Relaxed structures from a DFT study of an adlayer of atomic F on W(110)

They can include metastable forms and reference structures, such as a clean host or a free molecule. Learned potentials proposed many of the starting structures, and made any amorphous part.

A slab (FW64), relaxed in rev-vdW-DF2 with the first 32 atoms held:
65
Lattice="10.9878 0 0 -3.6626 10.3594 0 0 0 22.5" pbc="T T F"
W 0 0 6
W 2.747 0 6
W 5.494 0 6
W 8.241 0 6
W -0.916 2.59 6
W 1.831 2.59 6
W 4.578 2.59 6
W 7.325 2.59 6
W -1.831 5.18 6
W 0.916 5.18 6
W 3.663 5.18 6
W 6.41 5.18 6
W -2.747 7.769 6
W 0 7.769 6
W 2.747 7.769 6
W 5.494 7.769 6
W 0.916 1.295 8.243
W 3.663 1.295 8.243
W 6.41 1.295 8.243
W 9.156 1.295 8.243
W 0 3.885 8.243
W 2.747 3.885 8.243
W 5.494 3.885 8.243
W 8.241 3.885 8.243
W -0.916 6.475 8.243
W 1.831 6.475 8.243
W 4.578 6.475 8.243
W 7.325 6.475 8.243
W -1.831 9.064 8.243
W 0.916 9.064 8.243
W 3.663 9.064 8.243
W 6.41 9.064 8.243
W -0.002 0.003 10.485
W 2.746 0.001 10.492
W 5.493 -0.001 10.49
W 1.828 2.59 10.485
W 4.575 2.591 10.486
W 7.324 2.589 10.483
W 10.047 2.608 10.501
W -1.831 5.181 10.483
W 0.919 5.179 10.486
W 3.666 5.18 10.485
W 6.434 5.162 10.501
W -2.749 7.772 10.486
W 0 7.771 10.49
W 2.748 7.769 10.492
W 5.495 7.767 10.485
W 4.58 10.357 10.486
W 6.397 1.279 12.638
W 9.146 1.279 12.636
W 0.011 3.9 12.636
W 5.482 3.87 12.636
W -0.904 6.492 12.638
W 7.335 6.491 12.636
W 0.911 1.298 12.653
W 3.655 1.296 12.655
W 2.747 3.885 12.651
W 1.838 6.475 12.655
W 4.582 6.472 12.653
W -1.835 9.072 12.655
W 0.915 9.065 12.659
W 3.665 9.058 12.655
W 6.409 9.065 12.651
W 8.241 3.885 12.895
F 8.24 3.886 14.793

A slab (FW64), relaxed in rev-vdW-DF2 with the first 32 atoms held:
65
Lattice="10.9878 0 0 -3.6626 10.3594 0 0 0 22.5" pbc="T T F"
W 0 0 6
W 2.747 0 6
W 5.494 0 6
W 8.241 0 6
W -0.916 2.59 6
W 1.831 2.59 6
W 4.578 2.59 6
W 7.325 2.59 6
W -1.831 5.18 6
W 0.916 5.18 6
W 3.663 5.18 6
W 6.41 5.18 6
W -2.747 7.769 6
W 0 7.769 6
W 2.747 7.769 6
W 5.494 7.769 6
W 0.916 1.295 8.243
W 3.663 1.295 8.243
W 6.41 1.295 8.243
W 9.156 1.295 8.243
W 0 3.885 8.243
W 2.747 3.885 8.243
W 5.494 3.885 8.243
W 8.241 3.885 8.243
W -0.916 6.475 8.243
W 1.831 6.475 8.243
W 4.578 6.475 8.243
W 7.325 6.475 8.243
W -1.831 9.064 8.243
W 0.916 9.064 8.243
W 3.663 9.064 8.243
W 6.41 9.064 8.243
W 2.744 0.001 10.489
W 5.494 0 10.492
W 8.241 0 10.492
W -0.91 2.585 10.492
W 1.822 2.593 10.489
W 4.577 2.589 10.486
W 7.324 2.589 10.489
W -1.823 5.179 10.503
W 0.907 5.18 10.503
W 3.664 5.177 10.477
W 6.408 5.183 10.477
W -2.737 7.766 10.489
W -0.006 7.774 10.492
W 2.748 7.77 10.489
W 5.496 7.771 10.486
W -3.659 10.358 10.489
W 2.752 3.9 12.649
W 8.19 3.85 12.625
W 1.883 6.509 12.624
W 7.321 6.46 12.649
W 0.905 1.313 12.656
W 3.656 1.297 12.652
W 6.405 1.284 12.661
W 9.155 1.282 12.654
W 0.034 3.876 12.712
W 5.48 3.886 12.65
W -0.95 6.483 12.713
W 4.593 6.473 12.65
W -1.821 9.046 12.656
W 0.917 9.077 12.654
W 3.667 9.075 12.661
W 6.416 9.062 12.652
F -0.456 5.181 14.342

A slab (FW64), relaxed in rev-vdW-DF2 with the first 32 atoms held:
65
Lattice="10.9878 0 0 -3.6626 10.3594 0 0 0 22.5" pbc="T T F"
W 0 0 6
W 2.747 0 6
W 5.494 0 6
W 8.241 0 6
W -0.916 2.59 6
W 1.831 2.59 6
W 4.578 2.59 6
W 7.325 2.59 6
W -1.831 5.18 6
W 0.916 5.18 6
W 3.663 5.18 6
W 6.41 5.18 6
W -2.747 7.769 6
W 0 7.769 6
W 2.747 7.769 6
W 5.494 7.769 6
W 0.916 1.295 8.243
W 3.663 1.295 8.243
W 6.41 1.295 8.243
W 9.156 1.295 8.243
W 0 3.885 8.243
W 2.747 3.885 8.243
W 5.494 3.885 8.243
W 8.241 3.885 8.243
W -0.916 6.475 8.243
W 1.831 6.475 8.243
W 4.578 6.475 8.243
W 7.325 6.475 8.243
W -1.831 9.064 8.243
W 0.916 9.064 8.243
W 3.663 9.064 8.243
W 6.41 9.064 8.243
W 0.003 0 10.49
W 8.242 -0.001 10.485
W -0.913 2.592 10.485
W 1.837 2.592 10.498
W 4.579 2.589 10.506
W 7.327 2.59 10.486
W -1.83 5.179 10.488
W 0.916 5.18 10.48
W 3.662 5.174 10.498
W 6.415 5.176 10.491
W -2.747 7.77 10.492
W 0.001 7.769 10.488
W 2.745 7.767 10.485
W 5.495 7.767 10.49
W -0.91 10.354 10.489
W 1.831 10.358 10.487
W 0.902 1.281 12.645
W 4.587 6.491 12.646
W 3.684 1.255 12.678
W 6.457 1.263 12.652
W 9.161 1.296 12.656
W 0.013 3.874 12.653
W 2.694 3.922 12.672
W 5.542 3.882 12.674
W 8.232 3.879 12.654
W -0.909 6.47 12.65
W 1.845 6.465 12.653
W 7.33 6.476 12.658
W -1.83 9.061 12.657
W 0.918 9.077 12.654
W 3.663 9.059 12.656
W 6.417 9.059 12.66
F 3.885 3.048 14.192

A slab (F3W64), relaxed in rev-vdW-DF2 with the first 32 atoms held:
67
Lattice="10.9878 0 0 -3.6626 10.3594 0 0 0 22.5" pbc="T T F"
W 0 0 6
W 2.747 0 6
W 5.494 0 6
W 8.241 0 6
W -0.916 2.59 6
W 1.831 2.59 6
W 4.578 2.59 6
W 7.325 2.59 6
W -1.831 5.18 6
W 0.916 5.18 6
W 3.663 5.18 6
W 6.41 5.18 6
W -2.747 7.769 6
W 0 7.769 6
W 2.747 7.769 6
W 5.494 7.769 6
W 0.916 1.295 8.243
W 3.663 1.295 8.243
W 6.41 1.295 8.243
W 9.156 1.295 8.243
W 0 3.885 8.243
W 2.747 3.885 8.243
W 5.494 3.885 8.243
W 8.241 3.885 8.243
W -0.916 6.475 8.243
W 1.831 6.475 8.243
W 4.578 6.475 8.243
W 7.325 6.475 8.243
W -1.831 9.064 8.243
W 0.916 9.064 8.243
W 3.663 9.064 8.243
W 6.41 9.064 8.243
W 2.742 0.01 10.486
W 5.491 0.007 10.501
W 8.235 0.005 10.524
W -0.912 2.582 10.501
W 1.837 2.579 10.486
W 4.589 2.592 10.473
W 7.332 2.585 10.523
W 0.915 5.181 10.477
W 3.669 5.182 10.485
W 6.419 5.176 10.494
W 9.15 5.181 10.491
W 0.002 7.768 10.477
W 2.755 7.768 10.491
W 5.486 7.773 10.494
W 8.236 7.768 10.485
W 7.316 10.357 10.474
W 0.066 3.94 12.617
W 2.786 3.941 12.612
W 5.506 3.873 12.648
W -1.867 9.008 12.612
W 0.852 9.009 12.617
W 6.401 9.076 12.648
W 0.904 1.339 12.695
W 3.677 1.252 12.695
W 6.269 1.279 12.689
W 9.299 1.311 12.69
W 8.221 3.905 12.716
W 7.324 6.449 12.66
W -0.912 6.461 12.65
W 1.83 6.488 12.65
W 4.582 6.5 12.659
W 3.684 9.044 12.716
F 6.974 0.106 14.296
F 2.29 1.292 14.322
F 8.605 2.491 14.298

A slab (F3W64), relaxed in rev-vdW-DF2 with the first 32 atoms held:
67
Lattice="10.9878 0 0 -3.6626 10.3594 0 0 0 22.5" pbc="T T F"
W 0 0 6
W 2.747 0 6
W 5.494 0 6
W 8.241 0 6
W -0.916 2.59 6
W 1.831 2.59 6
W 4.578 2.59 6
W 7.325 2.59 6
W -1.831 5.18 6
W 0.916 5.18 6
W 3.663 5.18 6
W 6.41 5.18 6
W -2.747 7.769 6
W 0 7.769 6
W 2.747 7.769 6
W 5.494 7.769 6
W 0.916 1.295 8.243
W 3.663 1.295 8.243
W 6.41 1.295 8.243
W 9.156 1.295 8.243
W 0 3.885 8.243
W 2.747 3.885 8.243
W 5.494 3.885 8.243
W 8.241 3.885 8.243
W -0.916 6.475 8.243
W 1.831 6.475 8.243
W 4.578 6.475 8.243
W 7.325 6.475 8.243
W -1.831 9.064 8.243
W 0.916 9.064 8.243
W 3.663 9.064 8.243
W 6.41 9.064 8.243
W 5.483 0.006 10.492
W 8.236 0.004 10.486
W 1.837 2.575 10.49
W 4.561 2.597 10.528
W 7.316 2.589 10.471
W 10.069 2.59 10.471
W -1.832 5.18 10.464
W 0.933 5.181 10.495
W 3.657 5.182 10.545
W 6.403 5.18 10.494
W -2.742 7.772 10.485
W 0.017 7.763 10.483
W 2.751 7.768 10.5
W 5.494 7.782 10.482
W -0.907 10.35 10.489
W 7.324 10.357 10.49
W 0.872 1.244 12.617
W 9.13 1.296 12.646
W -0.043 3.834 12.607
W 8.23 3.905 12.635
W -0.892 6.449 12.639
W 7.387 6.519 12.621
W -1.824 9.062 12.65
W 3.682 1.28 12.724
W 6.398 1.321 12.65
W 5.603 3.916 12.678
W 1.787 6.464 12.724
W 4.624 6.556 12.687
W 0.924 9.062 12.652
W 3.673 9.064 12.652
W 6.409 9.072 12.654
W 2.63 3.816 12.758
F 4.901 5.123 14.264
F 3.246 2.563 14.367
F 2.288 5.24 14.35

A slab (F3W64), relaxed in rev-vdW-DF2 with the first 32 atoms held:
67
Lattice="10.9878 0 0 -3.6626 10.3594 0 0 0 22.5" pbc="T T F"
W 0 0 6
W 2.747 0 6
W 5.494 0 6
W 8.241 0 6
W -0.916 2.59 6
W 1.831 2.59 6
W 4.578 2.59 6
W 7.325 2.59 6
W -1.831 5.18 6
W 0.916 5.18 6
W 3.663 5.18 6
W 6.41 5.18 6
W -2.747 7.769 6
W 0 7.769 6
W 2.747 7.769 6
W 5.494 7.769 6
W 0.916 1.295 8.243
W 3.663 1.295 8.243
W 6.41 1.295 8.243
W 9.156 1.295 8.243
W 0 3.885 8.243
W 2.747 3.885 8.243
W 5.494 3.885 8.243
W 8.241 3.885 8.243
W -0.916 6.475 8.243
W 1.831 6.475 8.243
W 4.578 6.475 8.243
W 7.325 6.475 8.243
W -1.831 9.064 8.243
W 0.916 9.064 8.243
W 3.663 9.064 8.243
W 6.41 9.064 8.243
W 2.745 0.002 10.475
W 5.5 0.001 10.498
W 10.977 0.002 10.476
W 1.831 2.589 10.475
W 4.583 2.591 10.476
W 7.331 2.589 10.519
W 10.063 2.593 10.502
W 0.915 5.179 10.488
W 3.668 5.18 10.487
W 6.421 5.172 10.496
W 9.142 5.187 10.494
W 0.001 7.765 10.477
W 2.753 7.767 10.481
W 5.495 7.772 10.506
W 8.228 7.77 10.497
W 4.584 10.358 10.518
W 0.927 1.323 12.636
W 3.655 1.292 12.642
W 5.486 3.848 12.649
W 0.049 3.934 12.628
W -0.91 6.491 12.648
W 4.518 6.458 12.627
W 0.879 9.02 12.62
W -1.799 9.101 12.614
W 6.303 1.262 12.683
W 9.273 1.3 12.683
W 2.764 3.87 12.651
W 8.203 3.924 12.715
W 1.819 6.476 12.652
W 7.364 6.452 12.707
W 3.679 9.021 12.706
W 6.379 9.1 12.705
F 6.933 0.067 14.307
F 8.615 2.509 14.291
F 6.887 7.789 14.322

A slab (F3W64), relaxed in rev-vdW-DF2 with the first 32 atoms held:
67
Lattice="10.9878 0 0 -3.6626 10.3594 0 0 0 22.5" pbc="T T F"
W 0 0 6
W 2.747 0 6
W 5.494 0 6
W 8.241 0 6
W -0.916 2.59 6
W 1.831 2.59 6
W 4.578 2.59 6
W 7.325 2.59 6
W -1.831 5.18 6
W 0.916 5.18 6
W 3.663 5.18 6
W 6.41 5.18 6
W -2.747 7.769 6
W 0 7.769 6
W 2.747 7.769 6
W 5.494 7.769 6
W 0.916 1.295 8.243
W 3.663 1.295 8.243
W 6.41 1.295 8.243
W 9.156 1.295 8.243
W 0 3.885 8.243
W 2.747 3.885 8.243
W 5.494 3.885 8.243
W 8.241 3.885 8.243
W -0.916 6.475 8.243
W 1.831 6.475 8.243
W 4.578 6.475 8.243
W 7.325 6.475 8.243
W -1.831 9.064 8.243
W 0.916 9.064 8.243
W 3.663 9.064 8.243
W 6.41 9.064 8.243
W 2.744 0.003 10.473
W 8.239 0 10.521
W -0.915 2.59 10.516
W 1.826 2.588 10.471
W 4.583 2.591 10.471
W 7.325 2.589 10.516
W -1.829 5.179 10.521
W 0.911 5.182 10.502
W 3.666 5.177 10.472
W 6.413 5.183 10.477
W -2.741 7.765 10.489
W -0.007 7.772 10.491
W 2.754 7.767 10.491
W 5.488 7.774 10.489
W 1.836 10.357 10.502
W 7.322 10.356 10.477
W 0.922 1.318 12.641
W 3.649 1.284 12.635
W 2.761 3.896 12.635
W 5.488 3.861 12.641
W 1.879 6.512 12.626
W 4.591 6.488 12.647
W 0.868 9.027 12.626
W -1.844 9.051 12.647
W 6.301 1.258 12.686
W 9.261 1.308 12.689
W 0.107 3.923 12.687
W 8.138 3.871 12.69
W 7.321 6.449 12.65
W -0.946 6.486 12.723
W 3.693 9.053 12.723
W 6.415 9.089 12.65
F 6.974 0.1 14.323
F 8.696 2.586 14.298
F -0.553 5.089 14.325

A slab (F6W64), relaxed in rev-vdW-DF2 with the first 32 atoms held:
70
Lattice="10.9878 0 0 -3.6626 10.3594 0 0 0 22.5" pbc="T T F"
W 0 0 6
W 2.747 0 6
W 5.494 0 6
W 8.241 0 6
W -0.916 2.59 6
W 1.831 2.59 6
W 4.578 2.59 6
W 7.325 2.59 6
W -1.831 5.18 6
W 0.916 5.18 6
W 3.663 5.18 6
W 6.41 5.18 6
W -2.747 7.769 6
W 0 7.769 6
W 2.747 7.769 6
W 5.494 7.769 6
W 0.916 1.295 8.243
W 3.663 1.295 8.243
W 6.41 1.295 8.243
W 9.156 1.295 8.243
W 0 3.885 8.243
W 2.747 3.885 8.243
W 5.494 3.885 8.243
W 8.241 3.885 8.243
W -0.916 6.475 8.243
W 1.831 6.475 8.243
W 4.578 6.475 8.243
W 7.325 6.475 8.243
W -1.831 9.064 8.243
W 0.916 9.064 8.243
W 3.663 9.064 8.243
W 6.41 9.064 8.243
W 5.486 0.005 10.506
W 8.236 0.004 10.499
W -0.911 2.583 10.501
W 1.83 2.584 10.488
W 4.576 2.589 10.479
W 7.335 2.586 10.47
W -1.83 5.184 10.487
W 0.922 5.183 10.493
W 3.655 5.184 10.483
W 6.412 5.186 10.476
W 0.008 7.762 10.519
W 2.742 7.773 10.478
W 5.513 7.766 10.494
W 8.238 7.773 10.522
W -0.913 10.354 10.503
W 7.316 10.358 10.507
W 8.215 3.815 12.604
W 5.531 3.942 12.602
W 4.638 6.518 12.61
W 3.604 9.017 12.61
W 9.022 1.246 12.69
W 1.045 1.307 12.677
W 6.421 1.267 12.695
W 3.647 1.445 12.67
W -0.092 3.857 12.662
W 2.851 3.931 12.662
W -0.903 6.321 12.683
W 1.765 6.47 12.711
W 7.314 6.529 12.724
W 0.942 8.935 12.694
W 6.476 9.062 12.726
W -1.863 9.189 12.687
F 9.67 0.063 14.318
F 4.955 1.094 14.278
F 0.357 2.512 14.267
F 2.281 5.153 14.312
F -2.221 6.585 14.312
F -0.465 9.05 14.28

A slab (F6W64), relaxed in rev-vdW-DF2 with the first 32 atoms held:
70
Lattice="10.9878 0 0 -3.6626 10.3594 0 0 0 22.5" pbc="T T F"
W 0 0 6
W 2.747 0 6
W 5.494 0 6
W 8.241 0 6
W -0.916 2.59 6
W 1.831 2.59 6
W 4.578 2.59 6
W 7.325 2.59 6
W -1.831 5.18 6
W 0.916 5.18 6
W 3.663 5.18 6
W 6.41 5.18 6
W -2.747 7.769 6
W 0 7.769 6
W 2.747 7.769 6
W 5.494 7.769 6
W 0.916 1.295 8.243
W 3.663 1.295 8.243
W 6.41 1.295 8.243
W 9.156 1.295 8.243
W 0 3.885 8.243
W 2.747 3.885 8.243
W 5.494 3.885 8.243
W 8.241 3.885 8.243
W -0.916 6.475 8.243
W 1.831 6.475 8.243
W 4.578 6.475 8.243
W 7.325 6.475 8.243
W -1.831 9.064 8.243
W 0.916 9.064 8.243
W 3.663 9.064 8.243
W 6.41 9.064 8.243
W 2.749 0.003 10.483
W 5.497 0.003 10.491
W 8.243 0.009 10.516
W 10.983 0.002 10.476
W -0.909 2.588 10.521
W 1.832 2.583 10.501
W 4.577 2.597 10.501
W 7.319 2.592 10.522
W 0.913 5.177 10.49
W 3.66 5.177 10.483
W 6.415 5.177 10.476
W 9.154 5.171 10.516
W -2.742 7.765 10.473
W 0.001 7.765 10.491
W 2.746 7.774 10.491
W 5.489 7.774 10.473
W 7.308 6.454 12.638
W 4.608 6.558 12.605
W -1.861 8.981 12.605
W 6.426 9.085 12.638
W 3.684 1.152 12.671
W 0.893 1.344 12.704
W 6.275 1.265 12.685
W 9.293 1.315 12.704
W 5.517 3.836 12.705
W 0.134 3.915 12.685
W 8.104 3.865 12.704
W 2.726 4.028 12.671
W -1.001 6.43 12.68
W 1.929 6.511 12.665
W 0.818 9.028 12.665
W 3.748 9.109 12.68
F 6.958 0.079 14.3
F 2.345 1.392 14.284
F 8.697 2.589 14.297
F 4.065 3.79 14.284
F -0.549 5.1 14.301
F 1.374 7.77 14.293

A slab (F6W64), relaxed in rev-vdW-DF2 with the first 32 atoms held:
70
Lattice="10.9878 0 0 -3.6626 10.3594 0 0 0 22.5" pbc="T T F"
W 0 0 6
W 2.747 0 6
W 5.494 0 6
W 8.241 0 6
W -0.916 2.59 6
W 1.831 2.59 6
W 4.578 2.59 6
W 7.325 2.59 6
W -1.831 5.18 6
W 0.916 5.18 6
W 3.663 5.18 6
W 6.41 5.18 6
W -2.747 7.769 6
W 0 7.769 6
W 2.747 7.769 6
W 5.494 7.769 6
W 0.916 1.295 8.243
W 3.663 1.295 8.243
W 6.41 1.295 8.243
W 9.156 1.295 8.243
W 0 3.885 8.243
W 2.747 3.885 8.243
W 5.494 3.885 8.243
W 8.241 3.885 8.243
W -0.916 6.475 8.243
W 1.831 6.475 8.243
W 4.578 6.475 8.243
W 7.325 6.475 8.243
W -1.831 9.064 8.243
W 0.916 9.064 8.243
W 3.663 9.064 8.243
W 6.41 9.064 8.243
W 2.75 0.001 10.501
W 5.49 0 10.502
W 8.24 0.006 10.473
W 1.826 2.593 10.482
W 4.584 2.596 10.491
W 7.325 2.592 10.51
W 10.064 2.601 10.476
W 0.919 5.183 10.501
W 3.659 5.177 10.502
W 6.407 5.187 10.514
W 9.157 5.173 10.514
W -0.008 7.764 10.492
W 2.751 7.768 10.481
W 5.501 7.76 10.476
W 8.24 7.769 10.51
W 7.325 10.354 10.473
W 0.911 1.247 12.607
W 9.14 1.279 12.637
W 3.666 9.11 12.608
W 6.422 9.08 12.637
W 6.41 1.203 12.689
W 3.639 1.395 12.671
W 2.789 3.776 12.674
W 8.264 3.779 12.69
W -0.052 3.891 12.696
W 5.467 3.97 12.672
W -0.888 6.386 12.672
W 4.629 6.473 12.695
W 1.787 6.583 12.669
W 7.301 6.581 12.69
W 0.938 8.966 12.673
W -1.834 9.159 12.69
F 4.998 1.197 14.296
F 6.859 3.854 14.293
F 1.435 4 14.271
F 3.13 6.316 14.264
F -2.281 6.509 14.292
F -0.428 9.145 14.297

A slab (F6W64), relaxed in rev-vdW-DF2 with the first 32 atoms held:
70
Lattice="10.9878 0 0 -3.6626 10.3594 0 0 0 22.5" pbc="T T F"
W 0 0 6
W 2.747 0 6
W 5.494 0 6
W 8.241 0 6
W -0.916 2.59 6
W 1.831 2.59 6
W 4.578 2.59 6
W 7.325 2.59 6
W -1.831 5.18 6
W 0.916 5.18 6
W 3.663 5.18 6
W 6.41 5.18 6
W -2.747 7.769 6
W 0 7.769 6
W 2.747 7.769 6
W 5.494 7.769 6
W 0.916 1.295 8.243
W 3.663 1.295 8.243
W 6.41 1.295 8.243
W 9.156 1.295 8.243
W 0 3.885 8.243
W 2.747 3.885 8.243
W 5.494 3.885 8.243
W 8.241 3.885 8.243
W -0.916 6.475 8.243
W 1.831 6.475 8.243
W 4.578 6.475 8.243
W 7.325 6.475 8.243
W -1.831 9.064 8.243
W 0.916 9.064 8.243
W 3.663 9.064 8.243
W 6.41 9.064 8.243
W 2.748 0.007 10.485
W 5.488 0.007 10.512
W 8.236 0.008 10.523
W 10.98 0.001 10.475
W -0.908 2.58 10.511
W 1.83 2.581 10.49
W 4.59 2.587 10.479
W 7.317 2.585 10.519
W 0.908 5.187 10.484
W 3.665 5.181 10.485
W 6.404 5.185 10.483
W 9.153 5.171 10.499
W -2.743 7.767 10.476
W 0.003 7.77 10.495
W 2.759 7.774 10.509
W 5.483 7.776 10.477
W 2.708 3.939 12.575
W 7.356 6.466 12.614
W -1.844 8.994 12.609
W 6.419 9.081 12.635
W 3.666 1.218 12.695
W 0.889 1.347 12.706
W 6.256 1.298 12.697
W 9.29 1.319 12.701
W 0.1 3.919 12.675
W 5.534 3.874 12.693
W 8.143 3.873 12.674
W -0.999 6.437 12.682
W 1.906 6.507 12.663
W 4.557 6.519 12.697
W 0.811 9.027 12.676
W 3.765 9.079 12.69
F 6.93 0.061 14.284
F 2.28 1.288 14.324
F 8.654 2.56 14.295
F 4.933 5.123 14.31
F -0.481 5.155 14.308
F 1.36 7.761 14.306

A slab (F9W64), relaxed in rev-vdW-DF2 with the first 32 atoms held:
73
Lattice="10.9878 0 0 -3.6626 10.3594 0 0 0 22.5" pbc="T T F"
W 0 0 6
W 2.747 0 6
W 5.494 0 6
W 8.241 0 6
W -0.916 2.59 6
W 1.831 2.59 6
W 4.578 2.59 6
W 7.325 2.59 6
W -1.831 5.18 6
W 0.916 5.18 6
W 3.663 5.18 6
W 6.41 5.18 6
W -2.747 7.769 6
W 0 7.769 6
W 2.747 7.769 6
W 5.494 7.769 6
W 0.916 1.295 8.243
W 3.663 1.295 8.243
W 6.41 1.295 8.243
W 9.156 1.295 8.243
W 0 3.885 8.243
W 2.747 3.885 8.243
W 5.494 3.885 8.243
W 8.241 3.885 8.243
W -0.916 6.475 8.243
W 1.831 6.475 8.243
W 4.578 6.475 8.243
W 7.325 6.475 8.243
W -1.831 9.064 8.243
W 0.916 9.064 8.243
W 3.663 9.064 8.243
W 6.41 9.064 8.243
W 2.741 0.017 10.516
W 5.471 0.01 10.503
W 8.238 0.007 10.491
W -0.893 2.58 10.503
W 1.837 2.573 10.517
W 4.592 2.599 10.488
W 7.328 2.583 10.491
W 0.92 5.187 10.489
W 3.665 5.18 10.479
W 6.419 5.188 10.489
W 9.158 5.168 10.493
W -0.004 7.762 10.49
W 2.746 7.781 10.493
W 5.484 7.761 10.489
W 8.238 7.769 10.479
W 7.312 10.35 10.488
W 2.812 3.848 12.62
W -1.897 9.102 12.619
W 6.432 1.213 12.673
W 9.134 1.377 12.673
W 8.284 3.78 12.67
W -0.019 3.976 12.665
W 5.476 3.984 12.658
W -0.874 6.365 12.675
W 4.616 6.378 12.665
W 1.791 6.583 12.675
W 7.288 6.571 12.665
W 0.934 8.973 12.665
W 6.427 8.965 12.658
W 3.62 9.169 12.67
W 0.923 1.19 12.767
W 3.656 1.398 12.767
F 1.411 3.806 14.229
F -0.498 9.133 14.23
F 10.442 1.214 14.322
F 5.124 1.378 14.322
F 6.869 3.856 14.267
F 3.212 6.497 14.269
F 8.692 6.454 14.268
F 5.034 9.093 14.267
F 2.291 1.292 14.39

A slab (F9W64), relaxed in rev-vdW-DF2 with the first 32 atoms held:
73
Lattice="10.9878 0 0 -3.6626 10.3594 0 0 0 22.5" pbc="T T F"
W 0 0 6
W 2.747 0 6
W 5.494 0 6
W 8.241 0 6
W -0.916 2.59 6
W 1.831 2.59 6
W 4.578 2.59 6
W 7.325 2.59 6
W -1.831 5.18 6
W 0.916 5.18 6
W 3.663 5.18 6
W 6.41 5.18 6
W -2.747 7.769 6
W 0 7.769 6
W 2.747 7.769 6
W 5.494 7.769 6
W 0.916 1.295 8.243
W 3.663 1.295 8.243
W 6.41 1.295 8.243
W 9.156 1.295 8.243
W 0 3.885 8.243
W 2.747 3.885 8.243
W 5.494 3.885 8.243
W 8.241 3.885 8.243
W -0.916 6.475 8.243
W 1.831 6.475 8.243
W 4.578 6.475 8.243
W 7.325 6.475 8.243
W -1.831 9.064 8.243
W 0.916 9.064 8.243
W 3.663 9.064 8.243
W 6.41 9.064 8.243
W 2.752 0.001 10.495
W 5.476 0.006 10.495
W 1.847 2.589 10.516
W 4.567 2.594 10.526
W 7.325 2.587 10.489
W 10.071 2.587 10.486
W -1.829 5.177 10.494
W 0.932 5.169 10.501
W 3.665 5.196 10.482
W 6.413 5.184 10.49
W -2.746 7.768 10.491
W 0 7.764 10.491
W 2.742 7.771 10.488
W 5.496 7.777 10.489
W 4.574 10.357 10.487
W 7.322 10.355 10.481
W 0.978 1.279 12.615
W 6.433 1.155 12.664
W 9.014 1.257 12.68
W 8.268 3.743 12.675
W -0.127 3.842 12.67
W 5.503 4.042 12.654
W -0.896 6.342 12.671
W 1.707 6.445 12.676
W 4.702 6.506 12.659
W 7.309 6.618 12.676
W 0.915 8.948 12.662
W 3.527 9.025 12.669
W 6.537 9.09 12.669
W -1.842 9.187 12.664
W 3.681 1.41 12.77
W 2.875 3.961 12.765
F 0.447 2.542 14.238
F 5.167 1.326 14.311
F 6.88 3.897 14.267
F 2.319 5.3 14.326
F 8.692 6.447 14.275
F 4.095 7.757 14.272
F -0.468 9.097 14.281
F 5.935 10.346 14.279
F 3.032 2.646 14.39

A slab (F9W64), relaxed in rev-vdW-DF2 with the first 32 atoms held:
73
Lattice="10.9878 0 0 -3.6626 10.3594 0 0 0 22.5" pbc="T T F"
W 0 0 6
W 2.747 0 6
W 5.494 0 6
W 8.241 0 6
W -0.916 2.59 6
W 1.831 2.59 6
W 4.578 2.59 6
W 7.325 2.59 6
W -1.831 5.18 6
W 0.916 5.18 6
W 3.663 5.18 6
W 6.41 5.18 6
W -2.747 7.769 6
W 0 7.769 6
W 2.747 7.769 6
W 5.494 7.769 6
W 0.916 1.295 8.243
W 3.663 1.295 8.243
W 6.41 1.295 8.243
W 9.156 1.295 8.243
W 0 3.885 8.243
W 2.747 3.885 8.243
W 5.494 3.885 8.243
W 8.241 3.885 8.243
W -0.916 6.475 8.243
W 1.831 6.475 8.243
W 4.578 6.475 8.243
W 7.325 6.475 8.243
W -1.831 9.064 8.243
W 0.916 9.064 8.243
W 3.663 9.064 8.243
W 6.41 9.064 8.243
W 5.482 0.025 10.49
W 8.237 0.011 10.485
W -0.912 2.582 10.48
W 1.865 2.571 10.509
W 4.582 2.593 10.488
W 7.342 2.599 10.504
W 0.921 5.164 10.485
W 3.658 5.193 10.492
W 6.41 5.176 10.496
W 9.153 5.181 10.495
W -0.005 7.77 10.482
W 2.717 7.788 10.51
W 5.489 7.779 10.484
W 8.226 7.758 10.5
W -3.657 10.35 10.481
W -0.899 10.334 10.492
W 0.989 1.245 12.613
W -0.101 3.886 12.634
W 3.585 9.116 12.625
W 6.477 1.297 12.661
W 9.107 1.294 12.671
W 2.858 3.908 12.711
W 5.38 3.911 12.654
W 8.378 3.863 12.704
W 1.702 6.442 12.672
W -0.809 6.455 12.653
W 4.687 6.483 12.651
W 7.187 6.493 12.694
W -1.898 9.068 12.66
W 6.484 9.067 12.669
W 3.675 1.284 12.803
W 0.929 9.061 12.818
F 1.052 2.892 14.103
F 6.196 2.803 14.225
F -1.589 7.579 14.228
F 3.725 7.592 14.164
F 2.342 5.241 14.28
F 7.801 5.192 14.257
F 5.904 10.314 14.297
F 3.701 1.372 14.698
F 0.856 9 14.709
